Relaxed structures: I41/amd Sn(110) on P63/mmc Ti3SiC2(10-12)

9 cells of Sn(110) on 2 of Ti3SiC2(10-12), with [1-13] along [1-210]; the film is strained by −1.0% and −3.5% in the plane and +2.0% along its normal. The learned potential PET-MAD placed the film on the substrate, for up to three pairs of terminations. DFT then relaxed up to 6 Å on each side of the interface, with the rest of the substrate held and the rest of the film rigid, and the same atoms of each slab alone.

The interface (C40Si20Sn54Ti60), relaxed in r2SCAN+rVV10:
174
Lattice="-6.1323 0 0 -3.0661 -18.4322 0 0 0 38.4" pbc="T T F"
C -7.665 -14.009 7.073
C -4.599 -14.009 7.073
Ti -6.132 -5.703 7.306
Ti -3.066 -5.703 7.306
Si -4.597 -7.838 7.38
Si -1.531 -7.838 7.38
C -4.6 -4.414 7.63
C -1.534 -4.414 7.63
Ti -6.131 -14.84 7.926
Ti -3.065 -14.84 7.926
Ti -7.665 -12.43 8.249
Ti -4.599 -12.43 8.249
Ti -6.132 -3.005 8.286
Ti -3.066 -3.005 8.286
Ti -6.133 -9.709 8.399
Ti -3.067 -9.709 8.399
C -4.599 -1.53 8.611
C -1.533 -1.53 8.611
Ti -6.133 -0.263 9.179
Ti -3.067 -0.263 9.179
C -6.132 -13.274 9.404
C -3.066 -13.274 9.404
C -7.666 -10.567 9.448
C -4.6 -10.567 9.448
Si -7.669 -16.495 9.502
Si -4.603 -16.495 9.502
Si -6.135 -7.265 9.468
Si -3.068 -7.265 9.468
Ti -4.6 -5.078 9.732
Ti -1.534 -5.078 9.732
C -6.133 -3.742 10.239
C -3.067 -3.742 10.239
Ti -7.666 -14.065 10.611
Ti -4.6 -14.065 10.611
Ti -6.133 -11.512 10.691
Ti -3.067 -11.512 10.691
Ti -4.6 -2.275 10.743
Ti -1.534 -2.275 10.743
Ti -4.6 -8.977 10.868
Ti -1.534 -8.977 10.868
C -6.132 -0.794 11.191
C -3.066 -0.794 11.191
Ti -7.665 -17.927 11.743
Ti -4.599 -17.927 11.743
C -7.666 -12.484 11.939
C -4.6 -12.484 11.939
Si -6.138 -15.739 11.999
Si -3.072 -15.739 11.999
C -6.133 -9.777 12.039
C -3.066 -9.777 12.039
Si -4.6 -6.523 11.968
Si -1.534 -6.523 11.968
Ti -6.132 -4.326 12.243
Ti -3.066 -4.326 12.243
C -4.599 -3.011 12.774
C -1.533 -3.011 12.774
Ti -6.132 -13.289 13.093
Ti -3.066 -13.289 13.093
Ti -7.665 -10.746 13.253
Ti -4.599 -10.746 13.253
Ti -6.132 -1.53 13.253
Ti -3.066 -1.53 13.253
Ti -6.132 -8.204 13.412
Ti -3.066 -8.204 13.412
C -4.599 -0.049 13.731
C -1.533 -0.049 13.731
Ti -6.134 -17.168 14.263
Ti -3.066 -17.165 14.26
Si -7.661 -14.985 14.504
Si -4.601 -14.986 14.494
C -6.137 -11.713 14.468
C -3.064 -11.712 14.467
Si -6.153 -5.773 14.464
Si -3.038 -5.758 14.502
C -4.596 -9.007 14.577
C -1.531 -9.009 14.574
Ti -4.6 -3.57 14.782
Ti -1.53 -3.558 14.778
C -6.131 -2.267 15.327
C -3.067 -2.261 15.322
Ti -7.671 -12.526 15.634
Ti -4.599 -12.512 15.625
Ti -6.13 -9.985 15.796
Ti -3.06 -9.986 15.803
Ti -4.603 -0.783 15.762
Ti -1.535 -0.779 15.771
Ti -4.584 -7.429 15.935
Ti -1.523 -7.436 15.941
C -6.143 -17.739 16.262
C -3.069 -17.739 16.259
Ti -7.675 -16.396 16.802
Ti -4.604 -16.412 16.784
Si -6.104 -14.254 16.972
Si -3.11 -14.249 17.001
C -7.665 -10.937 17.015
C -4.604 -10.927 17.017
Si -4.521 -5.005 17.014
Si -1.58 -5.006 16.985
C -6.114 -8.241 17.152
C -3.049 -8.23 17.169
Ti -6.12 -2.818 17.364
Ti -3.079 -2.793 17.358
C -4.607 -1.504 17.846
C -1.533 -1.503 17.864
Ti -6.134 -11.808 18.136
Ti -3.086 -11.797 18.144
Ti -3.086 -0.033 18.225
Ti -0.009 -0.037 18.207
Ti -7.638 -9.158 18.261
Ti -4.581 -9.153 18.267
Ti -6.091 -6.63 18.479
Ti -3.027 -6.615 18.552
C -4.625 -17.073 18.823
C -7.692 -17.093 18.897
Si -7.724 -13.736 19.047
Si -4.606 -13.671 19.171
Ti -6.141 -15.776 19.299
Ti -3.12 -15.806 19.354
C -4.569 -7.456 19.627
C -1.455 -7.472 19.636
Sn -4.585 -4.142 19.738
Sn -1.567 -4.315 19.826
Sn -1.49 -1.443 20.26
Sn -7.692 -11.335 20.496
Sn -4.731 -11.096 20.61
Sn -4.615 -0.332 20.719
Sn -2.993 -8.407 20.917
Sn -6.054 -7.034 21.267
Sn -4.913 -15.352 21.844
Sn -7.776 -14.492 21.808
Sn -4.485 -2.735 22.79
Sn -8.814 -17.116 22.895
Sn -6.867 -4.622 22.85
Sn -4.221 -12.819 23.043
Sn -5.673 -9.157 23.139
Sn -3.098 -6.474 23.213
Sn -2.042 -0.6 23.164
Sn -1.881 -10.902 23.302
Sn -4.756 -16.001 25.026
Sn -2.716 -3.691 25.048
Sn -7.07 -18.013 25.149
Sn -2.34 -14.042 25.15
Sn -6.112 -12.079 25.139
Sn -1.346 -7.836 25.123
Sn -5.187 -5.796 25.145
Sn -6.267 -1.715 25.085
Sn -3.775 -9.823 25.227
Sn -3.99 -18.05 27.224
Sn -7.738 -16.002 27.224
Sn -5.353 -13.954 27.224
Sn -2.968 -11.906 27.224
Sn -6.716 -9.858 27.224
Sn -4.331 -7.81 27.224
Sn -1.946 -5.762 27.224
Sn -5.694 -3.714 27.224
Sn -3.309 -1.666 27.224
Sn -5.873 -17.037 29.393
Sn -3.488 -14.989 29.393
Sn -7.236 -12.941 29.393
Sn -4.851 -10.893 29.393
Sn -2.466 -8.845 29.393
Sn -6.213 -6.797 29.393
Sn -3.829 -4.749 29.393
Sn -1.444 -2.701 29.393
Sn -5.191 -0.653 29.393
Sn -8.923 -17.031 31.433
Sn -6.538 -14.982 31.433
Sn -4.153 -12.934 31.433
Sn -7.901 -10.886 31.433
Sn -5.516 -8.838 31.433
Sn -3.131 -6.79 31.433
Sn -6.878 -4.742 31.433
Sn -4.494 -2.694 31.433
Sn -2.109 -0.646 31.433

The strained slab of I41/amd Sn(110) alone (Sn54), relaxed in r2SCAN+rVV10:
54
Lattice="-6.1323 0 0 -3.0661 -18.4322 0 0 0 24" pbc="T T F"
Sn -6.542 -17.169 6.728
Sn -4.159 -15.12 6.729
Sn -7.906 -13.072 6.728
Sn -5.52 -11.025 6.729
Sn -3.137 -8.975 6.728
Sn -6.884 -6.927 6.729
Sn -4.499 -4.879 6.73
Sn -2.115 -2.831 6.729
Sn -5.861 -0.784 6.729
Sn -2.869 -16.895 8.725
Sn -6.618 -14.847 8.726
Sn -4.233 -12.799 8.727
Sn -1.849 -10.751 8.725
Sn -5.597 -8.703 8.726
Sn -3.212 -6.655 8.726
Sn -0.827 -4.607 8.726
Sn -4.574 -2.558 8.727
Sn -2.189 -0.511 8.726
Sn -7.443 -18.242 10.937
Sn -5.059 -16.194 10.936
Sn -2.674 -14.146 10.937
Sn -6.422 -12.098 10.937
Sn -4.037 -10.05 10.937
Sn -1.652 -8.002 10.937
Sn -5.399 -5.954 10.937
Sn -3.014 -3.906 10.937
Sn -0.629 -1.858 10.937
Sn -3.958 -18.062 13.02
Sn -7.705 -16.014 13.02
Sn -5.321 -13.966 13.02
Sn -2.936 -11.918 13.02
Sn -6.683 -9.87 13.02
Sn -4.299 -7.822 13.02
Sn -1.914 -5.774 13.02
Sn -5.661 -3.726 13.02
Sn -3.276 -1.678 13.02
Sn -5.84 -17.049 15.189
Sn -3.455 -15.001 15.189
Sn -7.203 -12.953 15.189
Sn -4.818 -10.905 15.189
Sn -2.433 -8.857 15.189
Sn -6.181 -6.809 15.189
Sn -3.796 -4.761 15.189
Sn -1.411 -2.713 15.189
Sn -5.159 -0.665 15.189
Sn -8.89 -17.043 17.23
Sn -6.505 -14.995 17.23
Sn -4.12 -12.946 17.23
Sn -7.868 -10.898 17.23
Sn -5.483 -8.85 17.23
Sn -3.098 -6.802 17.23
Sn -6.846 -4.754 17.23
Sn -4.461 -2.706 17.23
Sn -2.076 -0.658 17.23
